Relaxed structures from a DFT study of Nb on Rh's site at the 1/2⟨110⟩ 60° dislocation in Rh (Fm-3m)

They can include metastable forms and reference structures, such as a clean host or a free molecule. Learned potentials proposed many of the starting structures, and made any amorphous part.

The defect in the dipole's cell (NbRh629), relaxed in PBEsol with the first 426 atoms held:
630
Lattice="40.6923 0 -0.6684 1.2043 26.2167 0.6924 0 0 8.0214" pbc="T T T"
Rh 39.639 9.877 -0.299
Rh 22.783 5.244 -0.15
Rh 38.204 7.618 -0.202
Rh 35.098 9.699 -0.171
Rh 36.579 11.949 -0.233
Rh 33.828 0.95 -0.06
Rh 30.61 3.037 -0.112
Rh 35.337 3.162 -0.056
Rh 27.461 5.187 -0.125
Rh 32.133 5.243 -0.098
Rh 36.815 5.379 -0.078
Rh 24.398 7.395 -0.107
Rh 29.011 7.377 -0.102
Rh 19.806 7.525 -0.113
Rh 33.62 7.463 -0.122
Rh 25.966 9.565 -0.075
Rh 30.534 9.587 -0.102
Rh 21.406 9.667 -0.066
Rh 32.038 11.811 -0.119
Rh 38.6 1.124 0.007
Rh 40.088 3.338 0.003
Rh 2.021 7.829 0.24
Rh 0.868 5.543 0.703
Rh 36.815 22.917 0.705
Rh 38.303 25.131 0.701
Rh 2.701 1.299 0.774
Rh 40.088 20.876 0.786
Rh 41.566 23.092 0.764
Rh 7.524 1.367 0.937
Rh 4.237 3.482 0.891
Rh 40.325 14.306 0.942
Rh 38.699 18.637 0.91
Rh 12.33 1.321 1.006
Rh 9.119 3.534 1.036
Rh 40.47 7.722 1.049
Rh 38.845 12.043 1.031
Rh 37.264 16.377 1.008
Rh 13.991 3.427 1.091
Rh 5.761 5.64 1.101
Rh 37.373 9.78 1.11
Rh 35.793 14.118 1.095
Rh 25.124 5.201 1.198
Rh 29.797 5.202 1.227
Rh 20.435 5.313 1.179
Rh 34.471 5.305 1.249
Rh 15.682 5.508 1.171
Rh 10.679 5.668 1.161
Rh 22.096 7.448 1.227
Rh 26.704 7.371 1.234
Rh 31.317 7.41 1.23
Rh 35.918 7.533 1.186
Rh 17.535 7.624 1.223
Rh 13.092 7.872 1.235
Rh 32.817 9.634 1.207
Rh 34.31 11.87 1.167
Rh 36.211 1.033 1.312
Rh 32.972 3.09 1.255
Rh 37.709 3.246 1.306
Rh 39.172 5.462 1.281
Rh 8.712 7.89 1.279
Rh 23.683 9.601 1.267
Rh 28.251 9.561 1.252
Rh 19.139 9.757 1.275
Rh 14.644 9.988 1.295
Rh 10.167 10.113 1.344
Rh 16.198 12.118 1.341
Rh 4.257 7.856 1.431
Rh 5.706 10.07 1.444
Rh 7.198 12.293 1.428
Rh 11.697 12.292 1.371
Rh 13.247 14.443 1.402
Rh 8.709 14.504 1.432
Rh 14.805 16.59 1.442
Rh 2.382 25.305 1.436
Rh 2.685 12.212 1.54
Rh 4.172 14.444 1.496
Rh 1.112 16.556 1.548
Rh 5.676 16.668 1.478
Rh 10.244 16.691 1.451
Rh 2.59 18.792 1.498
Rh 7.199 18.879 1.478
Rh 11.812 18.861 1.483
Rh 4.077 21.012 1.474
Rh 13.427 21.012 1.526
Rh 8.749 21.069 1.501
Rh 5.6 23.218 1.488
Rh 7.151 25.407 1.544
Rh 1.209 9.975 1.613
Rh 15.054 23.141 1.586
Rh 10.326 23.24 1.551
Rh 11.919 25.398 1.622
Rh 35.906 25.035 1.999
Rh 0.304 1.219 2.051
Rh 1.797 3.434 2.077
Rh 37.731 20.793 2.1
Rh 39.194 23.009 2.075
Rh 40.692 25.222 2.07
Rh 5.11 1.342 2.204
Rh 40.986 18.722 2.196
Rh 9.931 1.367 2.315
Rh 6.673 3.512 2.323
Rh 3.327 5.594 2.303
Rh 41.111 12.137 2.288
Rh 39.531 16.474 2.272
Rh 36.434 18.532 2.334
Rh 14.732 1.227 2.363
Rh 16.392 3.313 2.441
Rh 11.568 3.517 2.406
Rh 39.639 9.877 2.374
Rh 36.579 11.949 2.441
Rh 38.059 14.212 2.351
Rh 22.783 5.244 2.524
Rh 27.461 5.187 2.549
Rh 18.073 5.403 2.511
Rh 13.223 5.612 2.504
Rh 8.193 5.663 2.482
Rh 38.204 7.618 2.472
Rh 35.098 9.699 2.502
Rh 33.828 0.95 2.613
Rh 30.61 3.037 2.562
Rh 35.337 3.162 2.617
Rh 32.133 5.243 2.576
Rh 36.815 5.379 2.596
Rh 24.398 7.395 2.567
Rh 29.011 7.377 2.572
Rh 19.806 7.525 2.561
Rh 33.62 7.463 2.552
Rh 15.296 7.746 2.563
Rh 10.905 7.923 2.589
Rh 25.966 9.565 2.599
Rh 30.534 9.587 2.572
Rh 21.406 9.667 2.608
Rh 16.886 9.868 2.619
Rh 32.038 11.811 2.554
Rh 38.6 1.124 2.681
Rh 40.088 3.338 2.677
Rh 6.492 7.859 2.666
Rh 7.936 10.096 2.723
Rh 12.404 10.082 2.652
Rh 18.446 12.002 2.666
Rh 13.949 12.223 2.691
Rh 9.446 12.31 2.731
Rh 15.511 14.36 2.73
Rh 4.946 12.263 2.812
Rh 6.442 14.485 2.795
Rh 10.978 14.492 2.751
Rh 3.393 16.621 2.843
Rh 7.96 16.694 2.798
Rh 12.528 16.655 2.783
Rh 4.893 18.845 2.82
Rh 14.114 18.809 2.823
Rh 9.506 18.885 2.816
Rh 1.739 20.95 2.801
Rh 6.413 21.054 2.822
Rh 3.238 23.165 2.794
Rh 4.764 25.371 2.82
Rh 2.021 7.829 2.913
Rh 3.464 10.04 2.855
Rh 1.901 14.385 2.884
Rh 11.086 21.055 2.852
Rh 7.963 23.243 2.859
Rh 12.687 23.206 2.908
Rh 9.538 25.418 2.928
Rh 14.3 25.339 2.979
Rh 2.701 1.299 3.447
Rh 0.868 5.543 3.376
Rh 36.815 22.917 3.379
Rh 41.566 23.092 3.438
Rh 38.303 25.131 3.375
Rh 40.088 20.876 3.459
Rh 7.524 1.367 3.611
Rh 4.237 3.482 3.565
Rh 40.325 14.306 3.616
Rh 38.699 18.637 3.584
Rh 12.33 1.321 3.679
Rh 9.119 3.534 3.71
Rh 40.47 7.722 3.722
Rh 38.845 12.043 3.705
Rh 37.264 16.377 3.682
Rh 13.991 3.427 3.765
Rh 15.682 5.508 3.845
Rh 5.761 5.64 3.775
Rh 10.679 5.668 3.835
Rh 37.373 9.78 3.784
Rh 34.31 11.87 3.84
Rh 35.793 14.118 3.769
Rh 32.972 3.09 3.929
Rh 25.124 5.201 3.871
Rh 29.797 5.202 3.901
Rh 20.435 5.313 3.852
Rh 34.471 5.305 3.923
Rh 22.096 7.448 3.901
Rh 26.704 7.371 3.908
Rh 31.317 7.41 3.904
Rh 35.918 7.533 3.86
Rh 17.535 7.624 3.897
Rh 13.092 7.872 3.909
Rh 23.683 9.601 3.941
Rh 28.251 9.561 3.926
Rh 32.817 9.634 3.881
Rh 19.139 9.757 3.949
Rh 36.211 1.033 3.985
Rh 37.709 3.246 3.98
Rh 39.172 5.462 3.955
Rh 8.712 7.89 3.953
Rh 14.644 9.988 3.969
Rh 10.167 10.113 4.018
Rh 16.198 12.118 4.015
Rh 11.697 12.292 4.044
Rh 4.257 7.856 4.105
Rh 5.706 10.07 4.117
Rh 7.198 12.293 4.102
Rh 13.247 14.443 4.076
Rh 8.709 14.504 4.106
Rh 14.805 16.59 4.116
Rh 10.244 16.691 4.125
Rh 4.077 21.012 4.148
Rh 2.382 25.305 4.11
Rh 2.685 12.212 4.213
Rh 4.172 14.444 4.17
Rh 1.112 16.556 4.222
Rh 5.676 16.668 4.152
Rh 2.59 18.792 4.172
Rh 7.199 18.879 4.152
Rh 11.812 18.861 4.156
Rh 13.427 21.012 4.2
Rh 8.749 21.069 4.175
Rh 5.6 23.218 4.161
Rh 10.326 23.24 4.225
Rh 7.151 25.407 4.217
Rh 1.209 9.975 4.286
Rh 15.054 23.141 4.26
Rh 11.919 25.398 4.295
Rh 0.304 1.219 4.725
Rh 39.194 23.009 4.749
Rh 35.906 25.035 4.672
Rh 40.692 25.222 4.744
Rh 1.797 3.434 4.751
Rh 37.731 20.793 4.774
Rh 5.11 1.342 4.877
Rh 39.531 16.474 4.946
Rh 40.986 18.722 4.87
Rh 14.732 1.227 5.036
Rh 9.931 1.367 4.989
Rh 6.672 3.512 4.996
Rh 3.327 5.594 4.977
Rh 39.639 9.877 5.048
Rh 41.111 12.137 4.962
Rh 38.059 14.212 5.025
Rh 36.434 18.532 5.008
Rh 16.392 3.313 5.115
Rh 11.568 3.517 5.079
Rh 38.204 7.618 5.146
Rh 36.579 11.949 5.114
Rh 30.61 3.037 5.236
Rh 22.783 5.244 5.198
Rh 27.461 5.187 5.223
Rh 32.133 5.243 5.25
Rh 18.073 5.403 5.184
Rh 13.223 5.612 5.177
Rh 8.193 5.663 5.156
Rh 24.398 7.395 5.241
Rh 29.011 7.377 5.246
Rh 19.806 7.525 5.234
Rh 33.62 7.463 5.226
Rh 15.296 7.746 5.237
Rh 30.534 9.587 5.246
Rh 35.098 9.699 5.176
Rh 32.038 11.811 5.228
Rh 33.828 0.95 5.287
Rh 35.337 3.162 5.291
Rh 40.088 3.338 5.35
Rh 36.815 5.379 5.27
Rh 6.492 7.859 5.34
Rh 10.905 7.923 5.263
Rh 25.966 9.565 5.272
Rh 21.406 9.667 5.282
Rh 16.886 9.868 5.293
Rh 12.404 10.082 5.325
Rh 18.446 12.002 5.34
Rh 38.6 1.124 5.354
Rh 7.936 10.096 5.397
Rh 13.949 12.223 5.365
Rh 9.446 12.31 5.404
Rh 15.511 14.36 5.403
Rh 10.978 14.492 5.425
Rh 3.464 10.04 5.529
Rh 4.946 12.263 5.486
Rh 6.442 14.485 5.469
Rh 3.393 16.621 5.517
Rh 7.96 16.694 5.472
Rh 12.528 16.655 5.456
Rh 4.893 18.845 5.494
Rh 14.114 18.809 5.497
Rh 9.506 18.885 5.49
Rh 1.739 20.95 5.475
Rh 6.413 21.054 5.496
Rh 11.086 21.055 5.526
Rh 3.238 23.165 5.468
Rh 7.963 23.243 5.533
Rh 4.764 25.371 5.494
Rh 2.021 7.829 5.587
Rh 1.901 14.385 5.557
Rh 12.687 23.206 5.582
Rh 9.538 25.418 5.602
Rh 14.3 25.339 5.653
Rh 0.868 5.543 6.05
Rh 38.303 25.131 6.049
Rh 2.701 1.299 6.121
Rh 40.088 20.876 6.133
Rh 36.815 22.917 6.052
Rh 41.566 23.092 6.112
Rh 4.237 3.482 6.239
Rh 7.524 1.367 6.284
Rh 40.325 14.306 6.29
Rh 38.699 18.637 6.258
Rh 12.33 1.321 6.353
Rh 13.991 3.427 6.438
Rh 9.119 3.534 6.383
Rh 5.761 5.64 6.449
Rh 40.47 7.722 6.396
Rh 38.845 12.043 6.378
Rh 35.793 14.118 6.442
Rh 37.264 16.377 6.356
Rh 25.124 5.201 6.545
Rh 20.435 5.313 6.526
Rh 15.682 5.508 6.518
Rh 10.679 5.668 6.509
Rh 35.918 7.533 6.533
Rh 37.373 9.78 6.457
Rh 34.31 11.87 6.514
Rh 32.972 3.09 6.603
Rh 29.797 5.202 6.575
Rh 34.471 5.305 6.596
Rh 39.172 5.462 6.629
Rh 22.096 7.448 6.574
Rh 26.704 7.371 6.581
Rh 31.317 7.41 6.577
Rh 17.535 7.624 6.571
Rh 8.712 7.89 6.627
Rh 13.092 7.872 6.583
Rh 23.683 9.601 6.614
Rh 28.251 9.561 6.599
Rh 32.817 9.634 6.554
Rh 19.139 9.757 6.622
Rh 14.644 9.988 6.643
Rh 36.211 1.033 6.659
Rh 37.709 3.246 6.654
Rh 10.167 10.113 6.691
Rh 16.198 12.118 6.689
Rh 11.697 12.292 6.718
Rh 4.257 7.856 6.778
Rh 5.706 10.071 6.791
Rh 7.198 12.293 6.775
Rh 4.172 14.444 6.843
Rh 13.247 14.443 6.75
Rh 8.709 14.504 6.78
Rh 14.805 16.59 6.79
Rh 5.676 16.668 6.826
Rh 10.244 16.691 6.799
Rh 2.59 18.792 6.846
Rh 7.199 18.879 6.826
Rh 11.812 18.861 6.83
Rh 4.077 21.012 6.821
Rh 8.749 21.069 6.848
Rh 5.6 23.218 6.835
Rh 2.382 25.305 6.784
Rh 2.685 12.212 6.887
Rh 1.112 16.556 6.895
Rh 13.427 21.012 6.874
Rh 15.054 23.141 6.934
Rh 10.326 23.24 6.898
Rh 7.151 25.407 6.891
Rh 1.209 9.975 6.96
Rh 11.919 25.398 6.969
Rh 35.906 25.035 7.346
Rh 0.304 1.219 7.398
Rh 1.797 3.434 7.424
Rh 37.731 20.793 7.447
Rh 39.194 23.009 7.422
Rh 40.692 25.222 7.417
Rh 40.986 18.722 7.544
Rh 5.11 1.342 7.551
Rh 41.111 12.137 7.635
Rh 39.531 16.474 7.62
Rh 14.732 1.227 7.71
Rh 9.931 1.367 7.662
Rh 6.672 3.512 7.67
Rh 3.327 5.594 7.651
Rh 38.059 14.212 7.698
Rh 36.434 18.532 7.681
Rh 16.392 3.313 7.788
Rh 11.568 3.517 7.753
Rh 8.193 5.663 7.829
Rh 18.073 5.403 7.858
Rh 13.223 5.612 7.851
Rh 15.296 7.746 7.911
Rh 10.905 7.924 7.936
Rh 6.492 7.859 8.014
Rh 16.886 9.868 7.967
Rh 12.404 10.082 7.999
Rh 18.446 12.002 8.014
Rh 13.949 12.223 8.038
Rh 7.936 10.096 8.07
Rh 9.446 12.31 8.078
Rh 15.511 14.36 8.078
Rh 6.442 14.485 8.143
Rh 10.978 14.492 8.1
Rh 7.96 16.694 8.146
Rh 12.528 16.655 8.131
Rh 1.739 20.95 8.149
Rh 3.238 23.165 8.142
Rh 3.464 10.04 8.202
Rh 4.946 12.263 8.16
Rh 1.901 14.385 8.232
Rh 3.393 16.621 8.191
Rh 4.893 18.845 8.168
Rh 14.114 18.809 8.171
Rh 9.506 18.885 8.164
Rh 6.413 21.054 8.171
Rh 11.086 21.055 8.2
Rh 7.963 23.243 8.207
Rh 4.764 25.371 8.168
Rh 12.687 23.206 8.256
Rh 14.3 25.339 8.327
Rh 9.538 25.418 8.276
Rh 19.523 1.009 -0.282
Rh 24.291 0.856 -0.245
Rh 29.062 0.851 -0.166
Rh 25.885 3.016 -0.174
Rh 21.157 3.117 -0.21
Rh 33.527 14.041 -0.164
Rh 27.503 11.748 -0.057
Rh 29.015 13.962 -0.052
Rh 22.963 11.812 -0.027
Rh 24.513 13.961 0.005
Rh 26.047 16.137 0.031
Rh 23.129 18.387 0.142
Rh 27.495 18.397 0.1
Nb 25.519 20.555 0.212
Rh 30.447 20.615 0.279
Rh 27.076 22.706 0.335
Rh 22.228 22.827 0.283
Rh 23.884 24.934 0.373
Rh 28.718 24.911 0.448
Rh 31.971 22.771 0.49
Rh 33.509 24.956 0.604
Rh 35.345 20.712 0.673
Rh 17.129 1.118 1.041
Rh 26.671 0.838 1.124
Rh 21.909 0.92 1.069
Rh 23.524 3.051 1.142
Rh 18.781 3.206 1.115
Rh 34.19 18.426 1.135
Rh 31.449 0.886 1.23
Rh 28.248 3.014 1.191
Rh 31.266 13.992 1.237
Rh 32.747 16.214 1.192
Rh 25.233 11.76 1.297
Rh 29.769 11.77 1.254
Rh 20.699 11.895 1.32
Rh 26.767 13.938 1.315
Rh 28.271 16.164 1.327
Rh 22.259 14.029 1.358
Rh 17.765 14.255 1.384
Rh 23.806 16.16 1.395
Rh 19.326 16.39 1.431
Rh 29.717 18.398 1.386
Rh 25.298 18.301 1.483
Rh 20.92 18.517 1.488
Rh 16.405 18.731 1.489
Rh 22.973 20.645 1.55
Rh 18.131 20.855 1.537
Rh 28.026 20.594 1.576
Rh 24.641 22.727 1.641
Rh 19.82 22.944 1.607
Rh 29.537 22.74 1.731
Rh 26.28 24.887 1.735
Rh 21.482 25.028 1.688
Rh 16.685 25.248 1.658
Rh 32.894 20.662 1.755
Rh 31.104 24.913 1.852
Rh 34.417 22.823 1.973
Rh 24.292 0.861 2.428
Rh 19.52 1.012 2.391
Rh 35.003 16.279 2.437
Rh 29.059 0.848 2.509
Rh 25.886 3.017 2.499
Rh 21.158 3.114 2.465
Rh 33.527 14.042 2.51
Rh 27.503 11.748 2.618
Rh 22.963 11.81 2.647
Rh 29.015 13.962 2.621
Rh 30.506 16.185 2.605
Rh 31.956 18.395 2.614
Rh 24.512 13.954 2.679
Rh 20.013 14.139 2.709
Rh 26.052 16.104 2.71
Rh 21.568 16.269 2.754
Rh 17.072 16.499 2.775
Rh 23.119 18.382 2.816
Rh 27.495 18.364 2.771
Rh 18.675 18.633 2.826
Rh 25.544 20.568 2.857
Rh 20.491 20.75 2.889
Rh 15.773 20.943 2.872
Rh 17.428 23.053 2.934
Rh 30.485 20.617 2.963
Rh 27.086 22.715 3.01
Rh 22.221 22.826 2.959
Rh 19.079 25.142 3.008
Rh 28.686 24.886 3.115
Rh 23.869 24.954 3.059
Rh 31.985 22.778 3.165
Rh 35.342 20.712 3.347
Rh 33.513 24.959 3.277
Rh 21.908 0.92 3.745
Rh 17.129 1.118 3.715
Rh 26.672 0.837 3.797
Rh 23.524 3.052 3.816
Rh 18.779 3.207 3.789
Rh 34.192 18.425 3.808
Rh 31.447 0.886 3.904
Rh 28.247 3.013 3.865
Rh 29.77 11.772 3.928
Rh 31.266 13.992 3.911
Rh 32.747 16.213 3.867
Rh 25.233 11.758 3.972
Rh 20.699 11.895 3.994
Rh 26.768 13.934 3.993
Rh 22.26 14.031 4.032
Rh 28.279 16.162 4
Rh 17.765 14.255 4.057
Rh 23.809 16.167 4.071
Rh 19.326 16.389 4.104
Rh 25.306 18.32 4.139
Rh 29.721 18.398 4.057
Rh 20.915 18.515 4.161
Rh 16.403 18.73 4.163
Rh 22.973 20.64 4.221
Rh 28.034 20.59 4.24
Rh 18.125 20.855 4.214
Rh 24.637 22.731 4.313
Rh 19.814 22.948 4.282
Rh 16.686 25.248 4.332
Rh 32.898 20.662 4.431
Rh 29.543 22.741 4.406
Rh 26.273 24.886 4.408
Rh 21.472 25.031 4.361
Rh 31.104 24.914 4.524
Rh 34.418 22.825 4.647
Rh 24.292 0.86 5.104
Rh 19.52 1.011 5.067
Rh 21.157 3.115 5.136
Rh 35.002 16.279 5.111
Rh 29.059 0.849 5.181
Rh 25.886 3.017 5.173
Rh 33.526 14.042 5.184
Rh 27.502 11.749 5.29
Rh 22.963 11.811 5.321
Rh 29.015 13.962 5.296
Rh 30.506 16.184 5.28
Rh 31.957 18.393 5.289
Rh 24.512 13.956 5.353
Rh 20.013 14.139 5.382
Rh 26.053 16.114 5.368
Rh 21.567 16.268 5.428
Rh 17.072 16.499 5.449
Rh 27.494 18.37 5.449
Rh 23.119 18.383 5.49
Rh 18.675 18.633 5.502
Rh 20.492 20.749 5.545
Rh 15.773 20.943 5.545
Rh 25.546 20.58 5.594
Rh 30.486 20.615 5.62
Rh 22.219 22.825 5.629
Rh 17.427 23.053 5.61
Rh 27.09 22.724 5.685
Rh 23.864 24.957 5.709
Rh 19.078 25.141 5.684
Rh 31.982 22.778 5.84
Rh 28.687 24.889 5.792
Rh 35.343 20.712 6.02
Rh 33.514 24.959 5.951
Rh 21.909 0.92 6.422
Rh 17.129 1.118 6.389
Rh 26.671 0.838 6.471
Rh 28.247 3.014 6.539
Rh 23.524 3.051 6.49
Rh 18.781 3.206 6.463
Rh 32.747 16.214 6.542
Rh 34.19 18.426 6.484
Rh 31.45 0.887 6.577
Rh 25.233 11.761 6.646
Rh 29.769 11.77 6.602
Rh 31.266 13.992 6.585
Rh 20.699 11.895 6.667
Rh 26.767 13.939 6.667
Rh 22.259 14.03 6.707
Rh 17.765 14.255 6.731
Rh 23.806 16.163 6.746
Rh 28.272 16.165 6.674
Rh 29.717 18.405 6.732
Rh 19.326 16.391 6.778
Rh 25.301 18.298 6.787
Rh 20.92 18.518 6.835
Rh 16.405 18.731 6.837
Rh 22.971 20.647 6.892
Rh 28.024 20.602 6.907
Rh 18.131 20.855 6.89
Rh 24.647 22.733 6.994
Rh 19.818 22.944 6.956
Rh 21.48 25.029 7.035
Rh 16.686 25.248 7.006
Rh 32.89 20.662 7.104
Rh 29.542 22.745 7.079
Rh 26.281 24.889 7.084
Rh 31.108 24.915 7.197
Rh 34.414 22.822 7.322
Rh 35.003 16.279 7.784
Rh 30.503 16.185 7.953
Rh 31.952 18.4 7.965
Rh 20.012 14.139 8.056
Rh 21.566 16.267 8.102
Rh 17.073 16.5 8.123
Rh 18.679 18.634 8.174
Rh 20.53 20.752 8.227
Rh 15.773 20.943 8.219
Rh 17.428 23.052 8.283
Rh 19.079 25.141 8.357
